Relaxed structures from a DFT study of B on Si's site at the perfect screw dislocation in Si (Fd-3m)

They can include metastable forms and reference structures, such as a clean host or a free molecule. Learned potentials proposed many of the starting structures, and made any amorphous part.

The defect in the dipole's cell (BSi575, charge -1), relaxed in r2SCAN:
576
Lattice="20.3435 -18.8596 1.9249 19.8426 18.8596 -1.9245 0 0 15.3992" pbc="T T T"
Si 28.893 9.805 -0.959
Si 13.282 8.974 -0.69
Si 26.657 9.068 -0.735
Si 13.278 6.617 -0.625
Si 15.499 9.788 -0.553
Si 24.41 13.008 -0.573
Si 17.762 5.882 -0.458
Si 24.441 5.925 -0.531
Si 19.971 9.043 -0.491
Si 22.193 9.846 -0.533
Si 15.493 12.149 -0.524
Si 22.185 12.205 -0.482
Si 19.981 6.686 -0.448
Si 17.715 12.941 -0.444
Si 17.792 3.526 -0.318
Si 17.691 15.296 -0.314
Si 19.903 16.107 -0.291
Si 19.827 18.46 -0.053
Si 13.57 -0.453 0.05
Si 15.736 0.364 -0.027
Si 39.028 0.384 -0.003
Si 5.59 0.44 0.081
Si 28.804 0.523 0.269
Si 24.65 -3.503 0.398
Si 13.504 -2.813 0.359
Si 5.484 2.786 0.358
Si 34.518 3.461 0.376
Si 26.871 -2.695 0.542
Si 32.298 2.638 0.489
Si 11.319 -3.705 0.643
Si 7.716 3.51 0.608
Si 11.307 -6.025 0.717
Si 7.71 5.886 0.704
Si 29.146 -6.665 0.84
Si 30.025 6.638 0.824
Si 30.026 9.004 0.91
Si 9.056 -6.694 1.042
Si 9.925 9.021 0.972
Si 9.925 6.656 1.05
Si 31.358 -5.887 1.184
Si 27.762 3.674 1.234
Si 27.769 5.993 1.166
Si 12.16 9.769 1.192
Si 25.547 9.846 1.239
Si 31.348 -3.509 1.274
Si 14.408 5.849 1.347
Si 25.544 12.211 1.3
Si 6.76 -2.667 1.379
Si 12.204 2.68 1.351
Si 16.629 6.656 1.441
Si 23.326 6.707 1.405
Si 16.619 9.016 1.392
Si 23.318 9.064 1.373
Si 18.843 9.812 1.434
Si 14.376 12.924 1.397
Si 4.54 -3.487 1.501
Si 33.581 -2.791 1.533
Si 25.574 2.793 1.527
Si 14.425 3.49 1.493
Si 21.105 5.905 1.483
Si 18.831 12.168 1.477
Si 21.051 12.971 1.466
Si 10.284 -0.551 1.604
Si 18.917 2.737 1.64
Si 21.129 3.547 1.617
Si 21.019 15.326 1.607
Si 33.471 -0.448 1.793
Si 25.508 0.435 1.842
Si 23.342 -0.38 1.919
Si 2.18 0.415 1.903
Si 12.404 0.354 1.883
Si 18.992 0.386 1.906
Si 35.693 0.358 1.908
Si 16.785 -0.432 1.955
Si 6.67 -0.341 2.029
Si 19.149 -16.124 2.175
Si 21.362 -15.308 2.2
Si 21.282 -3.539 2.21
Si 16.833 -2.786 2.186
Si 21.344 -12.953 2.33
Si 19.089 -6.702 2.338
Si 21.307 -5.894 2.349
Si 14.62 -3.593 2.289
Si 23.493 -2.723 2.257
Si 35.648 2.702 2.256
Si 4.357 3.574 2.284
Si 16.876 -12.225 2.369
Si 23.563 -12.148 2.407
Si 16.873 -9.867 2.421
Si 23.565 -9.79 2.44
Si 19.095 -9.059 2.38
Si 14.631 -5.949 2.418
Si 14.654 -13.036 2.456
Si 25.792 -6.625 2.516
Si 10.154 -2.776 2.511
Si 31.158 3.472 2.541
Si 12.413 -9.102 2.617
Si 25.785 -8.981 2.578
Si 12.417 -6.751 2.627
Si 28.044 -3.491 2.588
Si 28.029 -5.859 2.705
Si 8.812 2.868 2.655
Si 31.152 5.835 2.689
Si 28.814 0.555 2.8
Si 8.706 0.561 2.931
Si 28.897 9.814 2.892
Si 7.935 -5.872 3.034
Si 11.058 5.853 3.044
Si 32.505 -6.738 3.108
Si 28.91 2.861 3.079
Si 26.665 9.067 3.142
Si 7.945 -3.502 3.154
Si 30.251 -2.764 3.231
Si 11.06 3.485 3.183
Si 13.283 6.64 3.231
Si 26.667 6.709 3.153
Si 13.276 9.003 3.167
Si 24.442 5.93 3.327
Si 15.499 9.796 3.305
Si 22.191 9.839 3.313
Si 15.487 12.156 3.342
Si 24.407 12.998 3.264
Si 17.756 5.873 3.387
Si 19.977 6.679 3.397
Si 19.968 9.036 3.356
Si 22.184 12.197 3.363
Si 17.71 12.948 3.412
Si 34.703 -3.58 3.455
Si 3.387 -2.718 3.484
Si 15.565 2.699 3.475
Si 17.781 3.515 3.526
Si 24.461 3.575 3.453
Si 17.681 15.304 3.548
Si 36.918 -2.782 3.555
Si 22.25 2.768 3.563
Si 19.895 16.111 3.568
Si 26.779 -0.338 3.715
Si 3.227 -0.377 3.821
Si 36.862 -0.429 3.788
Si 15.609 0.356 3.83
Si 22.298 0.417 3.834
Si 39.069 0.384 3.837
Si 19.812 18.46 3.839
Si 13.383 -0.46 3.931
Si 20.107 -0.401 3.861
Si 5.396 0.435 3.9
Si 32.503 0.35 3.868
Si 22.489 -16.094 4.099
Si 18.024 -15.348 4.135
Si 17.954 -3.57 4.127
Si 20.166 -2.753 4.106
Si 24.641 -3.484 4.245
Si 13.491 -2.806 4.208
Si 30.381 -0.544 4.15
Si 5.47 2.794 4.21
Si 34.517 3.482 4.247
Si 18.003 -12.991 4.273
Si 24.685 -12.931 4.335
Si 20.224 -12.182 4.265
Si 20.22 -9.824 4.307
Si 15.756 -6.73 4.331
Si 22.44 -6.657 4.3
Si 17.974 -5.925 4.257
Si 13.538 -12.25 4.429
Si 15.756 -9.087 4.362
Si 22.442 -9.017 4.35
Si 24.662 -5.847 4.396
Si 26.86 -2.663 4.367
Si 32.295 2.675 4.381
Si 26.908 -12.148 4.507
Si 13.538 -9.896 4.497
Si 26.911 -9.793 4.52
Si 11.259 -3.531 4.457
Si 7.655 3.686 4.494
Si 11.267 -5.907 4.552
Si 7.669 6.006 4.569
Si 29.148 -6.68 4.696
Si 30.023 6.644 4.684
Si 29.14 -9.039 4.767
Si 9.93 9.031 4.824
Si 30.021 9.007 4.761
Si 9.052 -6.679 4.897
Si 9.921 6.671 4.896
Si 31.4 -6.014 5.022
Si 27.807 5.879 5.032
Si 31.411 -3.695 5.1
Si 27.818 3.504 5.128
Si 12.159 9.783 5.07
Si 25.533 9.869 5.086
Si 6.77 -2.7 5.199
Si 12.214 2.649 5.228
Si 14.408 5.835 5.194
Si 16.624 9.005 5.239
Si 23.313 9.066 5.224
Si 25.53 12.223 5.153
Si 4.547 -3.504 5.338
Si 14.434 3.471 5.347
Si 21.098 5.908 5.332
Si 16.631 6.645 5.29
Si 23.318 6.708 5.257
Si 18.847 9.809 5.281
Si 18.838 12.167 5.323
Si 14.373 12.945 5.269
Si 21.06 12.973 5.313
Si 33.595 -2.803 5.393
Si 25.585 2.787 5.381
Si 8.687 0.531 5.452
Si 18.91 2.739 5.485
Si 21.122 3.552 5.464
Si 21.033 15.33 5.452
Si 6.567 -0.374 5.731
Si 33.646 -0.449 5.734
Si 18.975 0.386 5.734
Si 25.701 0.443 5.664
Si 16.784 -0.434 5.76
Si 23.474 -0.37 5.763
Si 2.181 0.414 5.81
Si 35.815 0.357 5.777
Si 12.301 0.322 5.877
Si 19.158 -16.125 6.023
Si 21.371 -15.316 6.046
Si 16.827 -2.785 6.027
Si 14.616 -3.596 6.135
Si 21.294 -3.528 6.065
Si 23.512 -2.713 6.118
Si 35.668 2.699 6.108
Si 4.354 3.574 6.14
Si 21.351 -12.959 6.179
Si 16.881 -12.215 6.223
Si 19.099 -9.051 6.233
Si 19.095 -6.694 6.192
Si 21.315 -5.885 6.202
Si 14.659 -13.021 6.32
Si 23.57 -12.154 6.257
Si 16.877 -9.858 6.274
Si 23.566 -9.797 6.289
Si 14.631 -5.951 6.26
Si 12.408 -9.096 6.442
Si 25.792 -9.012 6.422
Si 12.409 -6.737 6.43
Si 25.789 -6.649 6.36
Si 28.014 -3.495 6.413
Si 8.82 2.754 6.361
Si 31.13 3.472 6.427
Si 28.013 -5.861 6.549
Si 10.163 -2.886 6.503
Si 31.137 5.84 6.55
Si 30.375 -0.573 6.678
Si 28.895 9.802 6.746
Si 10.265 -0.58 6.779
Si 7.92 -5.872 6.892
Si 30.262 -2.88 6.945
Si 11.041 5.848 6.886
Si 32.503 -6.721 7.01
Si 7.916 -3.504 7.032
Si 11.029 3.479 7.005
Si 26.657 6.722 6.958
Si 13.283 8.969 7.011
Si 26.657 9.07 6.965
Si 28.921 2.753 7.076
Si 13.279 6.613 7.075
Si 15.502 9.779 7.149
Si 24.411 13.008 7.125
Si 17.762 5.88 7.241
Si 24.442 5.925 7.17
Si 19.972 9.042 7.208
Si 22.195 9.845 7.165
Si 15.499 12.138 7.183
Si 22.186 12.204 7.217
Si 34.685 -3.552 7.344
Si 3.409 -2.72 7.325
Si 15.582 2.707 7.334
Si 24.456 3.57 7.301
Si 19.982 6.685 7.251
Si 17.718 12.939 7.258
Si 36.905 -2.775 7.421
Si 22.243 2.768 7.405
Si 17.792 3.525 7.381
Si 17.692 15.295 7.392
Si 19.905 16.107 7.41
Si 22.303 0.415 7.643
Si 13.57 -0.454 7.749
Si 3.365 -0.376 7.679
Si 20.092 -0.4 7.689
Si 26.681 -0.364 7.714
Si 36.831 -0.429 7.709
Si 32.4 0.298 7.654
Si 15.736 0.364 7.672
Si 39.031 0.384 7.721
Si 19.841 18.459 7.657
Si 5.591 0.44 7.78
Si 22.484 -16.091 7.961
Si 18.035 -15.342 7.983
Si 17.946 -3.564 7.974
Si 20.158 -2.752 7.952
Si 28.801 0.535 8.004
Si 18.011 -12.987 8.122
Si 20.229 -12.18 8.112
Si 17.967 -5.921 8.106
Si 24.655 -3.498 8.101
Si 13.504 -2.814 8.059
Si 5.484 2.785 8.057
Si 34.521 3.461 8.094
Si 24.688 -12.929 8.195
Si 20.224 -9.824 8.156
Si 15.751 -9.085 8.214
Si 22.444 -9.017 8.199
Si 15.747 -6.727 8.183
Si 22.442 -6.66 8.15
Si 24.665 -5.857 8.244
Si 26.877 -2.686 8.249
Si 32.3 2.639 8.209
Si 13.526 -12.237 8.286
Si 13.524 -9.872 8.347
Si 11.319 -3.705 8.343
Si 7.716 3.51 8.307
Si 26.903 -12.126 8.405
Si 26.909 -9.775 8.397
Si 11.307 -6.025 8.417
Si 7.71 5.885 8.403
Si 29.148 -6.662 8.542
Si 29.144 -9.027 8.619
Si 30.026 6.643 8.554
Si 30.027 9.008 8.623
Si 9.056 -6.696 8.744
Si 9.924 6.656 8.75
Si 9.925 9.02 8.671
Si 31.364 -5.893 8.886
Si 27.758 3.682 8.943
Si 27.767 6 8.869
Si 12.161 9.766 8.892
Si 25.547 9.847 8.939
Si 31.362 -3.521 8.991
Si 14.409 5.848 9.047
Si 25.544 12.211 9.001
Si 6.761 -2.668 9.078
Si 12.204 2.679 9.05
Si 16.631 6.65 9.141
Si 23.325 6.707 9.106
Si 16.623 9.008 9.091
Si 23.318 9.065 9.073
Si 18.845 9.81 9.133
Si 14.378 12.923 9.094
Si 4.541 -3.488 9.2
Si 25.574 2.794 9.232
Si 14.425 3.489 9.193
Si 21.105 5.905 9.183
Si 18.834 12.166 9.177
Si 21.053 12.97 9.166
Si 33.563 -2.715 9.275
Si 10.284 -0.551 9.302
Si 18.917 2.738 9.34
Si 21.13 3.548 9.317
Si 21.023 15.324 9.306
Si 23.359 -0.376 9.628
Si 2.19 0.416 9.606
Si 12.404 0.354 9.583
Si 18.992 0.386 9.606
Si 25.531 0.437 9.559
Si 35.63 0.35 9.639
Si 16.785 -0.431 9.655
Si 6.673 -0.341 9.727
Si 33.35 -0.368 9.76
Si 19.153 -16.123 9.88
Si 21.364 -15.307 9.9
Si 21.285 -3.537 9.911
Si 16.833 -2.785 9.886
Si 21.346 -12.95 10.032
Si 19.09 -6.701 10.038
Si 21.309 -5.892 10.05
Si 14.62 -3.592 9.99
Si 23.497 -2.72 9.96
Si 35.655 2.693 9.969
Si 4.359 3.575 9.983
Si 16.879 -12.225 10.071
Si 23.565 -12.145 10.107
Si 16.875 -9.866 10.122
Si 23.569 -9.785 10.14
Si 19.096 -9.058 10.08
Si 14.632 -5.948 10.12
Si 14.657 -13.035 10.161
Si 25.802 -6.614 10.215
Si 10.154 -2.776 10.21
Si 12.414 -9.098 10.321
Si 25.79 -8.973 10.278
Si 12.417 -6.749 10.329
Si 28.074 -3.461 10.294
Si 31.181 3.432 10.275
Si 28.041 -5.837 10.404
Si 8.812 2.868 10.354
Si 31.165 5.805 10.405
Si 28.88 0.548 10.525
Si 8.708 0.561 10.63
Si 28.896 9.818 10.599
Si 7.935 -5.872 10.735
Si 11.058 5.852 10.743
Si 32.508 -6.744 10.809
Si 28.916 2.86 10.776
Si 26.663 9.069 10.844
Si 7.945 -3.502 10.854
Si 30.288 -2.701 10.923
Si 11.06 3.485 10.882
Si 13.283 6.639 10.931
Si 26.665 6.711 10.856
Si 13.276 9.002 10.868
Si 24.44 5.931 11.028
Si 15.501 9.789 11.001
Si 22.191 9.839 11.013
Si 15.491 12.147 11.032
Si 24.407 12.998 10.965
Si 17.756 5.873 11.089
Si 19.977 6.679 11.098
Si 19.969 9.036 11.056
Si 22.184 12.196 11.064
Si 17.712 12.947 11.108
Si 34.697 -3.582 11.152
Si 3.39 -2.718 11.183
Si 15.565 2.699 11.175
Si 17.781 3.515 11.227
Si 24.46 3.576 11.155
Si 17.684 15.303 11.24
Si 36.912 -2.777 11.254
Si 22.249 2.768 11.264
Si 19.897 16.11 11.264
Si 26.825 -0.337 11.426
Si 3.235 -0.377 11.521
Si 36.86 -0.421 11.485
Si 15.608 0.356 11.53
Si 22.299 0.418 11.534
Si 39.07 0.384 11.534
Si 19.821 18.46 11.529
Si 13.382 -0.46 11.63
Si 20.107 -0.401 11.56
B 32.493 0.341 11.578
Si 5.402 0.435 11.599
Si 22.492 -16.093 11.799
Si 18.025 -15.349 11.835
Si 17.954 -3.57 11.827
Si 20.165 -2.753 11.806
Si 30.623 -0.441 11.777
Si 24.647 -3.482 11.945
Si 13.49 -2.805 11.908
Si 5.471 2.795 11.909
Si 34.479 3.432 11.938
Si 18.003 -12.994 11.976
Si 24.687 -12.93 12.034
Si 20.223 -12.182 11.966
Si 20.22 -9.824 12.007
Si 15.755 -6.732 12.032
Si 22.442 -6.656 11.999
Si 17.973 -5.926 11.957
Si 32.329 2.402 12.004
Si 13.539 -12.254 12.133
Si 15.755 -9.09 12.064
Si 22.443 -9.016 12.05
Si 24.665 -5.845 12.096
Si 26.869 -2.662 12.07
Si 26.909 -12.146 12.206
Si 13.538 -9.9 12.199
Si 26.912 -9.79 12.219
Si 11.258 -3.53 12.157
Si 7.656 3.687 12.194
Si 11.266 -5.906 12.253
Si 7.67 6.007 12.268
Si 29.15 -6.676 12.392
Si 30.027 6.635 12.383
Si 29.14 -9.035 12.465
Si 9.93 9.032 12.522
Si 30.022 9 12.462
Si 9.051 -6.676 12.6
Si 9.922 6.673 12.595
Si 31.398 -6.005 12.714
Si 27.808 5.875 12.73
Si 31.417 -3.684 12.78
Si 27.821 3.5 12.825
Si 12.157 9.789 12.768
Si 25.532 9.87 12.787
Si 6.77 -2.698 12.899
Si 12.214 2.65 12.928
Si 14.408 5.835 12.895
Si 16.623 9.006 12.939
Si 23.312 9.067 12.925
Si 25.53 12.224 12.854
Si 14.371 12.944 12.945
Si 4.548 -3.504 13.038
Si 14.433 3.472 13.047
Si 21.097 5.908 13.033
Si 16.63 6.646 12.991
Si 23.316 6.709 12.957
Si 18.847 9.809 12.981
Si 18.838 12.168 13.022
Si 21.059 12.974 13.013
Si 33.583 -2.751 13.06
Si 25.587 2.785 13.08
Si 33.539 -0.361 13.182
Si 8.688 0.532 13.153
Si 18.908 2.739 13.186
Si 21.12 3.553 13.164
Si 21.033 15.331 13.15
Si 6.569 -0.373 13.432
Si 18.971 0.386 13.431
Si 25.707 0.44 13.358
Si 35.751 0.351 13.439
Si 16.781 -0.434 13.459
Si 23.477 -0.372 13.46
Si 2.187 0.414 13.506
Si 12.301 0.323 13.577
Si 19.162 -16.125 13.722
Si 21.373 -15.315 13.746
Si 16.826 -2.786 13.726
Si 14.615 -3.597 13.834
Si 21.293 -3.531 13.764
Si 23.511 -2.715 13.815
Si 35.667 2.692 13.791
Si 4.355 3.574 13.84
Si 21.352 -12.959 13.879
Si 16.864 -12.236 13.923
Si 19.092 -9.059 13.932
Si 19.091 -6.7 13.891
Si 21.312 -5.888 13.901
Si 14.641 -13.06 14.018
Si 23.571 -12.154 13.957
Si 16.87 -9.873 13.974
Si 23.567 -9.797 13.989
Si 14.631 -5.953 13.96
Si 12.407 -9.097 14.142
Si 25.793 -9.012 14.121
Si 12.408 -6.739 14.13
Si 25.791 -6.649 14.059
Si 28.02 -3.494 14.11
Si 8.821 2.756 14.061
Si 31.153 3.396 14.052
Si 28.015 -5.86 14.247
Si 10.163 -2.885 14.204
Si 31.14 5.784 14.226
Si 30.386 -0.554 14.311
Si 10.266 -0.579 14.48
Si 7.918 -5.867 14.593
Si 30.266 -2.859 14.619
Si 11.042 5.85 14.586
Si 32.498 -6.714 14.702
Si 7.915 -3.501 14.733
Si 11.029 3.481 14.704
Si 26.658 6.719 14.655
Si 28.936 2.745 14.766
Si 34.69 -3.555 14.987
Si 3.409 -2.72 15.025
Si 15.581 2.707 15.034
Si 24.455 3.57 14.998
Si 36.908 -2.777 15.111
Si 22.242 2.767 15.103
Si 32.417 0.326 15.219
Si 22.296 0.413 15.334
Si 3.364 -0.376 15.379
Si 20.087 -0.402 15.385
Si 26.677 -0.37 15.409
Si 36.827 -0.428 15.354
Si 22.486 -16.091 15.66
Si 18.032 -15.344 15.679
Si 17.944 -3.567 15.673
Si 20.156 -2.754 15.65
Si 18.008 -12.991 15.82
Si 20.226 -12.182 15.81
Si 22.439 -6.663 15.849
Si 17.964 -5.925 15.805
Si 24.689 -12.929 15.894
Si 20.222 -9.826 15.854
Si 15.747 -9.092 15.912
Si 22.442 -9.02 15.897
Si 15.745 -6.733 15.881
Si 24.662 -5.861 15.942
Si 13.516 -12.253 15.977
Si 13.52 -9.885 16.044
Si 26.904 -12.127 16.104
Si 26.909 -9.775 16.097
Si 29.144 -9.029 16.318
